Relaxed surfaces of Y3InTe6 (R3)

Miller indices refer to the conventional cell with roughly a = 7.6 Å, c = 20.8 Å. A slab's termination, or an adsorbate's site, needn't be the most stable one. Unless it was free, the lattice is the bulk crystal's, which may come from another functional.

A (0001) slab (2 In, 12 Te and 6 Y atoms), relaxed in r2SCAN with the first 8 atoms held:
20
Lattice="7.6648 0 0 -3.8324 6.6379 0 0 0 28.5776" pbc="T T F"
Te -1.203 2.397 12.574
Te 2.358 4.398 12.574
Te -1.155 6.481 12.574
Y 0 0 14.005
In 0 4.425 14.573
Te 1.182 2.094 15.968
Te -2.61 4.567 15.968
Te 1.428 6.615 15.968
Te 4.97 0.132 8.933
Te 1.462 2.268 8.933
Te 5.066 4.238 8.933
In 0 0 9.431
Y 0 4.425 10.57
Y 3.832 2.213 10.934
Y 3.832 2.213 17.842
Y 0 4.425 18.043
Y 0 0 18.108
Te 2.621 0.058 19.525
Te 6.305 2.241 19.525
Te 2.572 4.339 19.525
